Relaxed structures: Pnma YCuS2(100) on I-42d CuInS2(101)

4 cells of YCuS2(100) on 3 of CuInS2(101), with [02-1] along [1-3-1]; the film is strained by +4.9% and −0.6% in the plane and −1.8% along its normal. The learned potential PET-MAD placed the film on the substrate, for up to three pairs of terminations. DFT then relaxed up to 6 Å on each side of the interface, with the rest of the substrate held and the rest of the film rigid, and the same atoms of each slab alone.

The interface (54 Cu, 30 In, 108 S and 24 Y atoms), relaxed in r2SCAN+rVV10:
216
Lattice="8.2456 6.1944 0 -8.2456 6.1944 0 0 0 57.6" pbc="T T F"
S 1.465 2.058 7.039
S -1.284 8.253 7.039
S 4.213 8.253 7.039
Cu -0.006 0.662 7.675
Cu -2.754 6.857 7.675
Cu 2.743 6.857 7.675
Cu 0.31 3.42 8.327
Cu -2.439 9.614 8.327
Cu 3.059 9.614 8.327
S -4.255 5.568 8.506
S 1.242 5.568 8.506
S 6.739 5.568 8.506
In -5.601 7.635 9.087
In -0.104 7.635 9.087
In 5.393 7.635 9.087
S -1.273 3.237 9.87
S 4.224 3.237 9.87
S 1.476 9.432 9.87
In -2.747 5.154 10.455
In 2.75 5.154 10.455
In 0.001 11.348 10.455
S -6.851 7.053 11.194
S -1.354 7.053 11.194
S 4.143 7.053 11.194
Cu 0.013 2.629 11.677
Cu -2.736 8.823 11.677
Cu 2.762 8.823 11.677
S -4.282 4.486 12.288
S 1.215 4.486 12.288
S -1.534 10.68 12.288
Cu -5.497 6.339 12.904
Cu 0 6.339 12.904
Cu 5.497 6.339 12.904
S -1.374 1.927 13.377
S -4.123 8.122 13.377
S 1.374 8.122 13.377
In -2.748 3.852 14.136
In 2.748 3.852 14.136
In 0 10.046 14.136
S -6.712 5.705 14.752
S -1.215 5.705 14.752
S 4.282 5.705 14.752
In 0 1.364 15.367
In -2.748 7.559 15.367
In 2.748 7.559 15.367
S -4.123 3.289 16.126
S 1.374 3.289 16.126
S -1.374 9.483 16.126
Cu -5.497 5.071 16.599
Cu 0 5.071 16.599
Cu 5.497 5.071 16.599
S -4.282 6.925 17.215
S 1.215 6.925 17.215
S 6.712 6.925 17.215
Cu -2.748 2.584 17.831
Cu 2.748 2.584 17.831
Cu 0 8.778 17.831
S -1.374 4.367 18.303
S 4.123 4.367 18.303
S 1.374 10.561 18.303
In 0 0.097 19.062
In -2.748 6.291 19.062
In 2.749 6.291 19.062
S 1.534 1.95 19.678
S -1.215 8.144 19.678
S 4.282 8.144 19.678
In 0 3.803 20.294
In -2.748 9.998 20.294
In 2.748 9.998 20.294
S -4.123 5.728 21.052
S 1.374 5.728 21.052
S 6.871 5.728 21.052
Cu -5.497 7.51 21.525
Cu 0 7.51 21.525
Cu 5.497 7.51 21.525
S -1.534 3.17 22.141
S 3.963 3.17 22.141
S 1.215 9.364 22.141
Cu -2.748 5.023 22.757
Cu 2.748 5.023 22.757
Cu 0 11.217 22.757
S -6.871 6.806 23.23
S -1.374 6.806 23.23
S 4.123 6.806 23.23
In 0 2.536 23.988
In -2.748 8.73 23.988
In 2.748 8.73 23.988
S -3.963 4.389 24.604
S 1.534 4.389 24.604
S -1.215 10.584 24.604
In -5.497 6.243 25.22
In 0 6.243 25.22
In 5.497 6.243 25.22
S -1.391 1.981 25.984
S -4.105 8.141 26.009
S 1.365 8.189 25.951
Cu 2.809 3.774 26.413
Cu -2.824 3.719 26.497
Cu -0.114 9.872 26.505
S -7.061 5.536 27
S -1.61 5.608 27.013
S 3.999 5.626 27.079
Cu 0.031 1.214 27.616
Cu 2.84 7.536 27.575
Cu -2.803 7.421 27.809
S 1.37 3.036 28.056
S -1.439 9.208 28.247
S -4.113 3.097 28.308
In 0.051 5.047 28.741
In -5.654 4.988 28.941
In 5.574 5.051 28.922
S 1.485 6.896 29.27
S 7.183 6.835 29.54
S -4.069 6.749 29.692
In 2.76 2.604 30.018
In -2.47 2.606 30.115
In -0.046 8.547 30.283
S 4.071 4.522 30.826
S 1.083 10.699 30.841
S -1.079 4.517 30.851
S -1.968 7.949 31.987
S 1.737 1.701 32.108
S 1.75 7.702 32.325
S 5.679 7.792 32.373
Y 7.937 6.197 32.575
Y -4.256 6.468 32.715
Y -0.268 6.146 33.032
Y 3.711 6.138 33.023
Cu -1.538 8.915 33.958
Cu 2.381 2.622 34.056
Cu -1.76 2.768 34.142
S 5.979 4.819 34.132
S -6.413 4.895 34.113
S -2.489 4.865 34.108
Cu 2.348 8.902 34.109
S 1.74 4.726 34.243
S -0.214 1.45 35.113
S -4.278 7.723 35.162
S -0.245 7.709 35.364
S 3.869 7.707 35.355
Cu -3.917 3.71 35.491
Cu 4.517 3.688 35.518
Cu 0.346 9.913 35.49
Cu 0.285 3.577 35.591
Y -6.389 6.264 36.457
Y -2.277 6.251 36.5
Y 1.847 6.268 36.522
Y 5.987 6.277 36.466
S -4.315 4.795 37.42
S -0.192 4.795 37.42
S 3.931 4.795 37.42
S -0.192 10.99 37.42
S -2.253 1.699 38.626
S 1.87 1.699 38.626
S -2.253 7.893 38.626
S 1.87 7.893 38.626
Y -0.191 3.143 39.544
Y 3.932 3.143 39.544
Y -0.191 9.338 39.544
Y 3.932 9.338 39.544
Cu -6.376 6.969 40.711
Cu -2.253 6.969 40.711
Cu 1.869 6.969 40.711
Cu 5.992 6.969 40.711
S -2.253 4.65 40.805
S 1.869 4.65 40.805
S 5.992 4.65 40.805
S 1.869 10.844 40.805
S -0.192 1.576 41.822
S -4.314 7.77 41.822
S -0.192 7.77 41.822
S 3.931 7.77 41.822
Cu -4.315 5.451 41.914
Cu -0.192 5.451 41.914
Cu 3.931 5.451 41.914
Cu -0.192 11.645 41.914
Y -2.253 3.083 43.083
Y 1.87 3.083 43.083
Y -2.253 9.277 43.083
Y 1.87 9.277 43.083
S -4.314 4.527 44
S -0.191 4.527 44
S 3.932 4.527 44
S -0.191 10.722 44
S 1.87 1.43 45.206
S -2.253 7.624 45.206
S 1.87 7.624 45.206
S 5.992 7.624 45.206
Y -4.313 6.191 46.116
Y -0.19 6.191 46.116
Y 3.933 6.191 46.116
Y 8.056 6.191 46.116
Cu -2.251 2.328 47.316
Cu 1.871 2.328 47.316
S -2.252 4.645 47.322
S 1.871 4.645 47.322
S 5.994 4.645 47.322
Cu -2.251 8.522 47.316
Cu 1.871 8.522 47.316
S 1.871 10.839 47.322
S -0.194 1.533 48.415
S -4.316 7.727 48.415
S -0.194 7.727 48.415
S 3.929 7.727 48.415
Cu -4.293 3.864 48.512
Cu -0.171 3.864 48.512
Cu 3.952 3.864 48.512
Cu -0.171 10.059 48.512
Y -6.371 6.037 49.568
Y -2.248 6.037 49.568
Y 1.875 6.037 49.568
Y 5.997 6.037 49.568
S -4.309 4.771 50.584
S -0.186 4.771 50.584
S 3.936 4.771 50.584
S -0.186 10.965 50.584

The strained slab of Pnma YCuS2(100) alone (24 Cu, 48 S and 24 Y atoms), relaxed in r2SCAN+rVV10:
96
Lattice="8.2456 6.1944 0 -8.2456 6.1944 0 0 0 32" pbc="T T F"
S 1.914 1.539 6.72
S -2.208 7.734 6.72
S 1.916 7.734 6.721
S 6.038 7.732 6.721
Y -0.15 0.274 7.744
Y -4.273 6.47 7.744
Y -0.15 6.47 7.744
Y 3.973 6.467 7.744
Cu -1.868 2.594 8.683
Cu 2.249 2.592 8.685
Cu -1.873 8.786 8.685
Cu 2.257 8.789 8.683
S -2.29 4.81 8.838
S 1.832 4.81 8.838
S 5.957 4.809 8.839
S 1.834 11.004 8.839
S -0.248 1.599 10.037
S -4.372 7.793 10.037
S -0.249 7.793 10.037
S 3.875 7.793 10.037
Cu -3.801 3.763 10.185
Cu 0.327 3.76 10.189
Cu 4.455 3.758 10.192
Cu 0.326 9.955 10.188
Y -6.397 6.266 11.202
Y -2.275 6.266 11.201
Y 1.848 6.266 11.201
Y 5.971 6.267 11.201
S -4.324 4.811 12.126
S -0.202 4.811 12.126
S 3.921 4.811 12.126
S -0.202 11.006 12.126
S -2.262 1.714 13.332
S 1.861 1.714 13.332
S -2.262 7.909 13.332
S 1.861 7.909 13.332
Y -0.201 3.159 14.249
Y 3.922 3.159 14.249
Y -0.201 9.353 14.249
Y 3.922 9.353 14.249
Cu -6.386 6.985 15.417
Cu -2.263 6.985 15.417
Cu 1.86 6.985 15.417
Cu 5.982 6.985 15.417
S -2.263 4.666 15.511
S 1.86 4.666 15.511
S 5.983 4.666 15.511
S 1.86 10.86 15.511
S -0.201 1.592 16.527
S -4.324 7.786 16.527
S -0.201 7.786 16.527
S 3.922 7.786 16.527
Cu -4.325 5.467 16.62
Cu -0.202 5.467 16.62
Cu 3.921 5.467 16.62
Cu -0.202 11.661 16.62
Y -2.262 3.099 17.788
Y 1.86 3.099 17.788
Y -2.262 9.293 17.788
Y 1.86 9.293 17.788
S -4.324 4.543 18.706
S -0.201 4.543 18.706
S 3.922 4.543 18.706
S -0.201 10.738 18.706
S 1.86 1.446 19.912
S -2.263 7.64 19.912
S 1.86 7.64 19.912
S 5.983 7.64 19.912
Y -4.323 6.207 20.822
Y -0.2 6.207 20.822
Y 3.923 6.207 20.822
Y 8.046 6.207 20.822
Cu -2.261 2.343 22.022
Cu 1.862 2.343 22.022
S -2.261 4.661 22.028
S 1.861 4.661 22.028
S 5.984 4.661 22.028
Cu -2.261 8.538 22.022
Cu 1.862 8.538 22.022
S 1.861 10.855 22.028
S -0.203 1.548 23.12
S -4.326 7.743 23.12
S -0.203 7.743 23.12
S 3.919 7.743 23.12
Cu -4.303 3.88 23.217
Cu -0.18 3.88 23.217
Cu 3.942 3.88 23.217
Cu -0.18 10.074 23.217
Y -6.381 6.053 24.274
Y -2.258 6.053 24.274
Y 1.865 6.053 24.274
Y 5.988 6.053 24.274
S -4.319 4.787 25.289
S -0.196 4.787 25.289
S 3.927 4.787 25.289
S -0.196 10.981 25.289

The interface (54 Cu, 30 In, 108 S and 24 Y atoms), relaxed in r2SCAN+rVV10:
216
Lattice="8.2456 6.1944 0 -8.2456 6.1944 0 0 0 57.6" pbc="T T F"
S -4.144 5.666 7.042
S 1.353 5.666 7.042
S 6.85 5.666 7.042
S -1.138 3.288 8.243
S 4.359 3.288 8.243
S 1.611 9.483 8.243
In -5.107 7.411 8.326
In 0.39 7.411 8.326
In 5.887 7.411 8.326
In -2.731 5.019 8.907
In 2.766 5.019 8.907
In 0.017 11.214 8.907
S -6.98 7.021 9.824
S -1.483 7.021 9.824
S 4.014 7.021 9.824
Cu -0.102 2.672 10.182
Cu -2.851 8.867 10.182
Cu 2.646 8.867 10.182
S -4.26 4.461 10.826
S 1.237 4.461 10.826
S -1.512 10.655 10.826
Cu -5.479 6.309 11.428
Cu 0.018 6.309 11.428
Cu 5.515 6.309 11.428
S -1.388 1.922 11.938
S -4.137 8.117 11.938
S 1.36 8.117 11.938
In -2.748 3.852 12.686
In 2.748 3.852 12.686
In 0 10.046 12.686
S -6.712 5.705 13.302
S -1.215 5.705 13.302
S 4.282 5.705 13.302
In 0 1.364 13.918
In -2.748 7.559 13.918
In 2.748 7.559 13.918
S -4.123 3.289 14.676
S 1.374 3.289 14.676
S -1.374 9.483 14.676
Cu -5.497 5.071 15.149
Cu 0 5.071 15.149
Cu 5.497 5.071 15.149
S -4.282 6.925 15.765
S 1.215 6.925 15.765
S 6.712 6.925 15.765
Cu -2.748 2.584 16.381
Cu 2.748 2.584 16.381
Cu 0 8.778 16.381
S -1.374 4.367 16.853
S 4.123 4.367 16.853
S 1.374 10.561 16.853
In 0 0.097 17.612
In -2.748 6.291 17.612
In 2.749 6.291 17.612
S 1.534 1.95 18.228
S -1.215 8.144 18.228
S 4.282 8.144 18.228
In 0 3.803 18.844
In -2.748 9.998 18.844
In 2.748 9.998 18.844
S -4.123 5.728 19.603
S 1.374 5.728 19.603
S 6.871 5.728 19.603
Cu -5.497 7.51 20.075
Cu 0 7.51 20.075
Cu 5.497 7.51 20.075
S -1.534 3.17 20.691
S 3.963 3.17 20.691
S 1.215 9.364 20.691
Cu -2.748 5.023 21.307
Cu 2.748 5.023 21.307
Cu 0 11.217 21.307
S -6.871 6.806 21.78
S -1.374 6.806 21.78
S 4.123 6.806 21.78
In 0 2.536 22.539
In -2.748 8.73 22.539
In 2.748 8.73 22.539
S -3.963 4.389 23.154
S 1.534 4.389 23.154
S -1.215 10.584 23.154
In -5.497 6.243 23.77
In 0 6.243 23.77
In 5.497 6.243 23.77
S -1.374 1.972 24.529
S -4.123 8.167 24.529
S 1.374 8.167 24.529
Cu -2.748 3.755 25.002
Cu 2.748 3.755 25.002
Cu 0 9.95 25.002
S -7.031 5.609 25.617
S -1.534 5.609 25.617
S 3.963 5.609 25.617
Cu 0.012 1.282 26.248
Cu 2.677 7.415 26.292
Cu -2.759 7.455 26.25
S 1.382 3.071 26.714
S -1.317 9.183 26.725
S 4.115 9.174 26.671
In 5.634 4.991 27.333
In -5.495 4.906 27.422
In -0.032 4.95 27.476
S -4.024 6.802 28.067
S 7.121 6.821 28.152
S 1.42 6.861 28.159
In -2.784 2.405 28.686
In 2.81 2.543 28.692
In -0.16 8.666 28.896
S -1.618 4.495 29.321
S 4.24 4.485 29.276
S 1.397 10.565 29.43
Cu 3.123 6.415 29.494
Cu -8.052 6.308 30.007
Cu -3.016 6.285 30.07
S 1.328 2.017 30.59
Cu -0.014 3.735 30.677
S 4.169 7.981 30.72
S -1.844 8.202 30.659
Cu 3.151 9.952 30.672
Cu -2.613 10.31 31.226
S -4.301 5.449 31.897
S -0.647 11.454 31.931
S -0.18 5.311 32.239
S 3.791 5.006 32.341
Y -6.588 6.735 32.828
Y 5.678 6.785 32.933
Y -2.234 6.885 32.972
Y 1.885 6.631 33.109
Cu -3.771 4.282 33.794
Cu 0.003 10.579 33.923
S -0.408 2.039 34.096
S -4.54 8.146 34.13
Cu 0.223 4.196 34.158
S -0.195 8.318 34.217
S 3.752 8.367 34.216
Cu 4.374 4.076 34.281
S -6.545 5.301 35.188
S -2.365 5.328 35.272
S 5.902 5.346 35.325
S 1.773 5.287 35.425
Cu 1.88 9.184 35.351
Cu -1.922 3.12 35.464
Cu 2.25 3.088 35.491
Cu -1.761 9.372 35.562
Y -0.278 0.604 36.479
Y -4.439 6.753 36.477
Y -0.291 6.793 36.536
Y 3.839 6.83 36.543
S -2.344 2.058 37.434
S 1.779 2.058 37.434
S -2.344 8.253 37.434
S 1.779 8.253 37.434
S -4.405 5.155 38.64
S -0.282 5.155 38.64
S 3.841 5.155 38.64
S -0.282 11.35 38.64
Y -2.344 3.711 39.558
Y 1.779 3.711 39.558
Y -2.344 9.905 39.558
Y 1.779 9.905 39.558
Cu -4.406 6.079 40.726
Cu -0.283 6.079 40.726
Cu 3.84 6.079 40.726
Cu 7.963 6.079 40.726
S -0.283 2.204 40.819
S -4.405 8.398 40.819
S -0.283 8.398 40.819
S 3.84 8.398 40.819
S -6.467 5.278 41.836
S -2.344 5.278 41.836
S 1.779 5.278 41.836
S 5.902 5.278 41.836
Cu 1.778 1.403 41.928
Cu -2.344 7.597 41.928
Cu 1.778 7.597 41.928
Cu 5.901 7.597 41.928
Y -4.405 3.771 43.097
Y -0.282 3.771 43.097
Y 3.841 3.771 43.097
Y -0.282 9.965 43.097
S -2.344 2.326 44.014
S 1.779 2.326 44.014
S -2.344 8.521 44.014
S 1.779 8.521 44.014
S -4.405 5.424 45.221
S -0.283 5.424 45.221
S 3.84 5.424 45.221
S -0.283 11.618 45.221
Y -6.465 6.857 46.13
Y -2.342 6.857 46.13
Y 1.781 6.857 46.13
Y 5.903 6.857 46.13
S -0.281 2.209 47.336
Cu -4.404 4.526 47.331
Cu -0.281 4.526 47.331
Cu 3.842 4.526 47.331
S -4.404 8.403 47.336
S -0.281 8.403 47.336
S 3.842 8.403 47.336
Cu -0.281 10.72 47.331
S -6.469 5.321 48.429
S -2.346 5.321 48.429
S 1.777 5.321 48.429
S 5.9 5.321 48.429
Cu -2.323 2.99 48.526
Cu 1.8 2.99 48.526
Cu -2.323 9.184 48.526
Cu 1.8 9.184 48.526
Y -0.278 0.816 49.583
Y -4.401 7.011 49.583
Y -0.278 7.011 49.583
Y 3.845 7.011 49.583
S -2.338 2.083 50.598
S 1.784 2.083 50.598
S -2.338 8.277 50.598
S 1.784 8.277 50.598
